Relaxed crystal structures

Mg2SiO4 (Fd-3m), relaxed in r2SCAN0:
{"group": "Fd-3m", "origin": 2, "cell": {"a": 8.011}, "sites": [["Mg", "16c", 0, 0, 0], ["Si", "8b", 0.375, 0.375, 0.375], ["O", "32e", 0.2559, 0.2559, 0.2559]]}

Mg16HfSi7O32 (P-43m), relaxed in r2SCAN0:
{"group": "P-43m", "cell": {"a": 8.085}, "sites": [["Hf", "1a", 0, 0, 0], ["Si", "3c", 0, 0.5, 0.5], ["Si", "4e", 0.2504, 0.2504, 0.2504], ["Mg", "4e", 0.6247, 0.6247, 0.6247], ["Mg", "12i", 0.1292, 0.1292, 0.6187], ["O", "4e", 0.8612, 0.8612, 0.8612], ["O", "12i", 0.3834, 0.3834, 0.88], ["O", "4e", 0.3687, 0.3687, 0.3687], ["O", "12i", 0.8695, 0.8695, 0.3663]]}

Mg16ThSi7O32 (P-43m), relaxed in r2SCAN0:
{"group": "P-43m", "cell": {"a": 8.144}, "sites": [["Th", "1a", 0, 0, 0], ["Si", "3c", 0, 0.5, 0.5], ["Si", "4e", 0.2502, 0.2502, 0.2502], ["Mg", "4e", 0.6247, 0.6247, 0.6247], ["Mg", "12i", 0.1327, 0.1327, 0.6138], ["O", "4e", 0.8475, 0.8475, 0.8475], ["O", "12i", 0.3856, 0.3856, 0.8795], ["O", "4e", 0.3679, 0.3679, 0.3679], ["O", "12i", 0.8702, 0.8702, 0.3634]]}

CaMg15SnSi7O32 (Cm), relaxed in r2SCAN0:
{"group": "Cm", "cell": {"a": 11.568, "b": 11.502, "c": 8.178, "beta": 89.62}, "sites": [["Ca", "2a", -0.0072, 0, 0.0029], ["Sn", "2a", 0.1292, 0, 0.6195], ["Si", "2a", 0.5002, 0, 0.0005], ["Si", "4b", 0.2481, 0.2512, 0.497], ["Si", "2a", 0.2535, 0, 0.2487], ["Si", "2a", 0.748, 0, 0.2488], ["Si", "4b", 0.0013, 0.2515, 0.7524], ["Mg", "2a", 0.6256, 0, 0.6253], ["Mg", "2a", 0.3831, 0, 0.63], ["Mg", "4b", 0.0005, 0.3747, 0.3721], ["Mg", "2a", 0.8617, 0, 0.6158], ["Mg", "4b", -0.0083, 0.1319, 0.3743], ["Mg", "4b", 0.375, 0.2459, 0.1297], ["Mg", "4b", 0.2443, 0.376, 0.8708], ["Mg", "4b", 0.6242, 0.245, 0.13], ["Mg", "4b", 0.7599, 0.3736, 0.8791], ["O", "2a", 0.8482, 0, 0.8434], ["O", "2a", 0.1527, 0, 0.851], ["O", "4b", -0.0001, 0.1514, 0.1499], ["O", "2a", 0.3855, 0, 0.8804], ["O", "2a", 0.6129, 0, 0.878], ["O", "4b", -0.0009, 0.3856, 0.1197], ["O", "4b", 0.6311, 0.25, 0.3874], ["O", "4b", 0.2458, 0.3657, 0.6136], ["O", "4b", 0.3659, 0.2455, 0.3871], ["O", "4b", 0.7521, 0.3698, 0.6145], ["O", "2a", 0.367, 0, 0.3714], ["O", "2a", 0.6306, 0, 0.369], ["O", "4b", 0.0002, 0.3669, 0.6309], ["O", "2a", 0.8657, 0, 0.3671], ["O", "2a", 0.1313, 0, 0.3711], ["O", "4b", 0.002, 0.1291, 0.63], ["O", "4b", 0.619, 0.2528, 0.865], ["O", "4b", 0.75, 0.3828, 0.133], ["O", "4b", 0.383, 0.2506, 0.8654], ["O", "4b", 0.2492, 0.3818, 0.1322]]}

Mg16SnSi7O32 (Cm), relaxed in r2SCAN0:
{"group": "Cm", "cell": {"a": 11.484, "b": 11.424, "c": 8.112, "beta": 89.62}, "sites": [["Mg", "2a", -0.0072, 0, 0.0029], ["Sn", "2a", 0.1255, 0, 0.6243], ["Si", "2a", 0.4998, 0, 0.0003], ["Si", "4b", 0.2476, 0.2515, 0.4963], ["Si", "2a", 0.2522, 0, 0.2487], ["Si", "2a", 0.7474, 0, 0.2482], ["Si", "4b", 0.0004, 0.2516, 0.7523], ["Mg", "2a", 0.6246, 0, 0.6249], ["Mg", "2a", 0.3817, 0, 0.6292], ["Mg", "4b", -0.0004, 0.3747, 0.3721], ["Mg", "2a", 0.8638, 0, 0.6204], ["Mg", "4b", -0.0081, 0.1284, 0.3674], ["Mg", "4b", 0.3753, 0.2501, 0.1259], ["Mg", "4b", 0.2483, 0.3771, 0.8737], ["Mg", "4b", 0.6222, 0.249, 0.126], ["Mg", "4b", 0.7558, 0.3744, 0.8812], ["O", "2a", 0.861, 0, 0.8552], ["O", "2a", 0.1404, 0, 0.8613], ["O", "4b", -0.0008, 0.139, 0.1362], ["O", "2a", 0.3833, 0, 0.8803], ["O", "2a", 0.6146, 0, 0.8783], ["O", "4b", -0.0016, 0.3837, 0.1191], ["O", "4b", 0.6298, 0.251, 0.385], ["O", "4b", 0.2463, 0.3666, 0.6152], ["O", "4b", 0.3661, 0.2469, 0.3845], ["O", "4b", 0.7506, 0.3703, 0.6161], ["O", "2a", 0.3665, 0, 0.3719], ["O", "2a", 0.6293, 0, 0.3692], ["O", "4b", -0.0006, 0.3676, 0.6299], ["O", "2a", 0.8646, 0, 0.3688], ["O", "2a", 0.13, 0, 0.3727], ["O", "4b", 0.0003, 0.1301, 0.6273], ["O", "4b", 0.6191, 0.2516, 0.8643], ["O", "4b", 0.7502, 0.3818, 0.1334], ["O", "4b", 0.3811, 0.2492, 0.865], ["O", "4b", 0.2471, 0.3808, 0.132]]}

CeMg16Si7O32 (P-43m), relaxed in r2SCAN0:
{"group": "P-43m", "cell": {"a": 8.12}, "sites": [["Ce", "1a", 0, 0, 0], ["Si", "3c", 0, 0.5, 0.5], ["Si", "4e", 0.2501, 0.2501, 0.2501], ["Mg", "4e", 0.6247, 0.6247, 0.6247], ["Mg", "12i", 0.1312, 0.1312, 0.6155], ["O", "4e", 0.8524, 0.8524, 0.8524], ["O", "12i", 0.3847, 0.3847, 0.8797], ["O", "4e", 0.3681, 0.3681, 0.3681], ["O", "12i", 0.87, 0.87, 0.3644]]}

Mg16Si7PoO32 (P-43m), relaxed in r2SCAN0:
{"group": "P-43m", "cell": {"a": 8.12}, "sites": [["Po", "1a", 0, 0, 0], ["Si", "3c", 0, 0.5, 0.5], ["Si", "4e", 0.2501, 0.2501, 0.2501], ["Mg", "4e", 0.6246, 0.6246, 0.6246], ["Mg", "12i", 0.1309, 0.1309, 0.6154], ["O", "4e", 0.8528, 0.8528, 0.8528], ["O", "12i", 0.3845, 0.3845, 0.8798], ["O", "4e", 0.3681, 0.3681, 0.3681], ["O", "12i", 0.8698, 0.8698, 0.365]]}

PoO2 (Fm-3m), relaxed in r2SCAN0:
{"group": "Fm-3m", "cell": {"a": 5.4}, "sites": [["Po", "4a", 0, 0, 0], ["O", "8c", 0.25, 0.25, 0.25]]}

TlMg15ScSi7O32 (Cm), relaxed in r2SCAN0:
{"group": "Cm", "cell": {"a": 11.511, "b": 11.496, "c": 8.142, "beta": 89.81}, "sites": [["Tl", "2a", -0.0066, 0, 0.0057], ["Sc", "2a", 0.127, 0, 0.622], ["Si", "2a", 0.5005, 0, 0.0005], ["Si", "4b", 0.2492, 0.2508, 0.4988], ["Si", "2a", 0.2512, 0, 0.2477], ["Si", "2a", 0.7492, 0, 0.2491], ["Si", "4b", -0.0002, 0.2514, 0.7518], ["Mg", "2a", 0.6244, 0, 0.6252], ["Mg", "2a", 0.3792, 0, 0.6274], ["Mg", "4b", 0, 0.3755, 0.374], ["Mg", "2a", 0.865, 0, 0.6154], ["Mg", "4b", -0.004, 0.1312, 0.3778], ["Mg", "4b", 0.3742, 0.2442, 0.1292], ["Mg", "4b", 0.2441, 0.3743, 0.8704], ["Mg", "4b", 0.6262, 0.244, 0.1294], ["Mg", "4b", 0.7578, 0.3735, 0.8762], ["O", "2a", 0.8527, 0, 0.8491], ["O", "2a", 0.1476, 0, 0.8573], ["O", "4b", 0.0004, 0.1486, 0.1462], ["O", "2a", 0.385, 0, 0.8805], ["O", "2a", 0.6151, 0, 0.8792], ["O", "4b", 0.0001, 0.3848, 0.1202], ["O", "4b", 0.6315, 0.2487, 0.3856], ["O", "4b", 0.2467, 0.3674, 0.6148], ["O", "4b", 0.367, 0.2469, 0.3851], ["O", "4b", 0.7521, 0.3678, 0.6165], ["O", "2a", 0.3673, 0, 0.3693], ["O", "2a", 0.6315, 0, 0.3686], ["O", "4b", -0.0003, 0.3682, 0.6316], ["O", "2a", 0.8682, 0, 0.366], ["O", "2a", 0.1309, 0, 0.3639], ["O", "4b", -0.0008, 0.1318, 0.6324], ["O", "4b", 0.6179, 0.2515, 0.8673], ["O", "4b", 0.7499, 0.3819, 0.1311], ["O", "4b", 0.3819, 0.2508, 0.8685], ["O", "4b", 0.251, 0.3822, 0.1311]]}

YMg15ScSi7O32 (Cm), relaxed in r2SCAN0:
{"group": "Cm", "cell": {"a": 11.529, "b": 11.508, "c": 8.157, "beta": 89.9}, "sites": [["Y", "2a", -0.0036, 0, 0.0038], ["Sc", "2a", 0.1285, 0, 0.6196], ["Si", "2a", 0.5005, 0, 0.0004], ["Si", "4b", 0.2492, 0.2508, 0.4988], ["Si", "2a", 0.2519, 0, 0.2475], ["Si", "2a", 0.7486, 0, 0.2499], ["Si", "4b", 0, 0.2517, 0.7511], ["Mg", "2a", 0.6248, 0, 0.6252], ["Mg", "2a", 0.3797, 0, 0.6273], ["Mg", "4b", 0.0001, 0.3754, 0.3737], ["Mg", "2a", 0.8644, 0, 0.6167], ["Mg", "4b", -0.0046, 0.1322, 0.3782], ["Mg", "4b", 0.3743, 0.2438, 0.1303], ["Mg", "4b", 0.2436, 0.3749, 0.8701], ["Mg", "4b", 0.6253, 0.2438, 0.1305], ["Mg", "4b", 0.7591, 0.3735, 0.8745], ["O", "2a", 0.8517, 0, 0.8497], ["O", "2a", 0.1498, 0, 0.8536], ["O", "4b", -0.0004, 0.1492, 0.1478], ["O", "2a", 0.3855, 0, 0.88], ["O", "2a", 0.6145, 0, 0.8792], ["O", "4b", -0.0001, 0.3852, 0.1201], ["O", "4b", 0.6316, 0.2486, 0.3862], ["O", "4b", 0.2466, 0.3671, 0.6146], ["O", "4b", 0.3666, 0.2464, 0.3857], ["O", "4b", 0.7527, 0.3677, 0.6158], ["O", "2a", 0.3676, 0, 0.3691], ["O", "2a", 0.6312, 0, 0.3689], ["O", "4b", -0.0001, 0.3683, 0.6313], ["O", "2a", 0.8679, 0, 0.3661], ["O", "2a", 0.1314, 0, 0.3622], ["O", "4b", -0.0003, 0.1315, 0.6331], ["O", "4b", 0.6178, 0.2521, 0.8674], ["O", "4b", 0.7495, 0.3823, 0.1302], ["O", "4b", 0.3827, 0.2512, 0.8682], ["O", "4b", 0.251, 0.3824, 0.1316]]}

Mg16ThSi7O32 (I-42m), relaxed in r2SCAN0:
{"group": "I-42m", "cell": {"a": 8.143, "c": 16.29}, "sites": [["Th", "2a", 0, 0, 0], ["Si", "2b", 0, 0, 0.5], ["Si", "4d", 0, 0.5, 0.25], ["Si", "8i", 0.2483, 0.2483, 0.1251], ["Mg", "8i", 0.1334, 0.1334, 0.8071], ["Mg", "8i", 0.1238, 0.1238, 0.3123], ["Mg", "16j", 0.6133, 0.1332, 0.0664], ["O", "8i", 0.1529, 0.1529, 0.9237], ["O", "8i", 0.3857, 0.3857, 0.9397], ["O", "16j", 0.876, 0.3891, 0.1929], ["O", "8i", 0.3668, 0.3668, 0.1831], ["O", "8i", 0.1285, 0.1285, 0.1823], ["O", "16j", 0.3624, 0.1288, 0.0649]]}

BiMg15ScSi7O32 (Cm), relaxed in r2SCAN0:
{"group": "Cm", "cell": {"a": 11.578, "b": 11.514, "c": 8.176, "beta": 90.15}, "sites": [["Bi", "2a", -0.0005, 0, 0], ["Sc", "2a", 0.1306, 0, 0.616], ["Si", "2a", 0.5012, 0, 0.001], ["Si", "4b", 0.2492, 0.2514, 0.4981], ["Si", "2a", 0.2517, 0, 0.2462], ["Si", "2a", 0.7484, 0, 0.2502], ["Si", "4b", 0.0003, 0.251, 0.7515], ["Mg", "2a", 0.6249, 0, 0.6252], ["Mg", "2a", 0.38, 0, 0.6271], ["Mg", "4b", 0.0001, 0.3753, 0.3736], ["Mg", "2a", 0.8642, 0, 0.6174], ["Mg", "4b", -0.0057, 0.1323, 0.3807], ["Mg", "4b", 0.3728, 0.2432, 0.1313], ["Mg", "4b", 0.2416, 0.3741, 0.8709], ["Mg", "4b", 0.625, 0.2441, 0.1309], ["Mg", "4b", 0.7624, 0.3726, 0.8722], ["O", "2a", 0.8474, 0, 0.8503], ["O", "2a", 0.1599, 0, 0.8444], ["O", "4b", -0.0024, 0.1504, 0.1513], ["O", "2a", 0.3877, 0, 0.8796], ["O", "2a", 0.6144, 0, 0.88], ["O", "4b", -0.0001, 0.3851, 0.1204], ["O", "4b", 0.6313, 0.2487, 0.3861], ["O", "4b", 0.2464, 0.3672, 0.6146], ["O", "4b", 0.3661, 0.2469, 0.3856], ["O", "4b", 0.7538, 0.3669, 0.6137], ["O", "2a", 0.3675, 0, 0.3678], ["O", "2a", 0.6312, 0, 0.3688], ["O", "4b", 0.0002, 0.3676, 0.6315], ["O", "2a", 0.8672, 0, 0.3674], ["O", "2a", 0.1319, 0, 0.36], ["O", "4b", -0.0001, 0.1306, 0.634], ["O", "4b", 0.6177, 0.2527, 0.8681], ["O", "4b", 0.7492, 0.3823, 0.129], ["O", "4b", 0.3835, 0.252, 0.8681], ["O", "4b", 0.2499, 0.3822, 0.1324]]}

BiMg16Si7O31F (R3m), relaxed in r2SCAN0:
{"group": "R3m", "cell": {"a": 11.447, "c": 14.226}, "sites": [["Bi", "3a", 0, 0, 0], ["Mg", "3a", 0, 0, 0.3751], ["Mg", "9b", 0.0836, 0.9164, 0.5395], ["Mg", "9b", 0.1646, 0.8354, 0.7023], ["Mg", "9b", 0.2457, 0.7543, 0.8873], ["Mg", "18c", 0.0793, 0.4101, 0.533], ["Si", "3a", 0, 0, 0.7448], ["Si", "9b", 0.1651, 0.8349, 0.0821], ["Si", "9b", 0.1672, 0.8328, 0.3306], ["O", "3a", 0, 0, 0.6275], ["O", "9b", 0.0791, 0.9209, 0.7843], ["O", "9b", 0.0881, 0.9119, 0.296], ["O", "9b", 0.1635, 0.8365, 0.9654], ["O", "9b", 0.1651, 0.8349, 0.4462], ["O", "9b", 0.2371, 0.7629, 0.609], ["O", "9b", 0.2442, 0.7558, 0.1208], ["O", "18c", 0.0065, 0.2468, 0.1207], ["O", "18c", 0.0896, 0.4122, 0.2898], ["F", "3a", 0, 0, 0.1703]]}

YMg16Si7O31F (R3m), relaxed in r2SCAN0:
{"group": "R3m", "cell": {"a": 11.461, "c": 14.109}, "sites": [["Y", "3a", 0, 0, 0], ["Mg", "3a", 0, 0, 0.3811], ["Mg", "9b", 0.0835, 0.9165, 0.5459], ["Mg", "9b", 0.1632, 0.8368, 0.7098], ["Mg", "9b", 0.2462, 0.7538, 0.8902], ["Mg", "18c", 0.0798, 0.4095, 0.5415], ["Si", "3a", 0, 0, 0.7521], ["Si", "9b", 0.1657, 0.8343, 0.0882], ["Si", "9b", 0.1662, 0.8338, 0.3363], ["O", "3a", 0, 0, 0.6342], ["O", "9b", 0.0786, 0.9214, 0.7928], ["O", "9b", 0.0869, 0.9131, 0.2995], ["O", "9b", 0.1642, 0.8358, 0.4527], ["O", "9b", 0.1643, 0.8357, 0.9707], ["O", "9b", 0.2352, 0.7648, 0.6196], ["O", "9b", 0.2447, 0.7553, 0.1268], ["O", "18c", 0.0073, 0.2475, 0.127], ["O", "18c", 0.0904, 0.4118, 0.2963], ["F", "3a", 0, 0, 0.157]]}

BiMg16Si7O31F (Cm), relaxed in r2SCAN0:
{"group": "Cm", "cell": {"a": 11.551, "b": 11.548, "c": 8.154, "beta": 90.13}, "sites": [["Mg", "2a", 0, 0, 0.01], ["Bi", "2a", 0.108, 0, 0.6059], ["Si", "2a", 0.4911, 0, -0.0157], ["Si", "4b", 0.2387, 0.254, 0.4827], ["Si", "2a", 0.2425, 0, 0.2205], ["Si", "2a", 0.7359, 0, 0.2287], ["Si", "4b", -0.0172, 0.2559, 0.7378], ["Mg", "2a", 0.6099, 0, 0.6077], ["Mg", "2a", 0.3682, 0, 0.6096], ["Mg", "4b", -0.0128, 0.3747, 0.3561], ["Mg", "2a", 0.8492, 0, 0.5931], ["Mg", "4b", -0.017, 0.1293, 0.35], ["Mg", "4b", 0.3639, 0.248, 0.1093], ["Mg", "4b", 0.23, 0.3714, 0.855], ["Mg", "4b", 0.6124, 0.2487, 0.1111], ["Mg", "4b", 0.7467, 0.3746, 0.8634], ["F", "2a", 0.8481, 0, 0.8411], ["O", "2a", 0.1319, 0, 0.8568], ["O", "4b", -0.0133, 0.1437, 0.1188], ["O", "2a", 0.3755, 0, 0.8631], ["O", "2a", 0.6071, 0, 0.8629], ["O", "4b", -0.0099, 0.3847, 0.1023], ["O", "4b", 0.6195, 0.2502, 0.3723], ["O", "4b", 0.2335, 0.3707, 0.601], ["O", "4b", 0.3538, 0.2492, 0.3659], ["O", "4b", 0.7472, 0.3615, 0.6055], ["O", "2a", 0.3546, 0, 0.351], ["O", "2a", 0.6197, 0, 0.3504], ["O", "4b", -0.013, 0.3713, 0.6157], ["O", "2a", 0.8544, 0, 0.3478], ["O", "2a", 0.1175, 0, 0.3115], ["O", "4b", -0.0302, 0.141, 0.6182], ["O", "4b", 0.6034, 0.2504, 0.8473], ["O", "4b", 0.7439, 0.3797, 0.1093], ["O", "4b", 0.3663, 0.2496, 0.8551], ["O", "4b", 0.237, 0.3827, 0.1107]]}
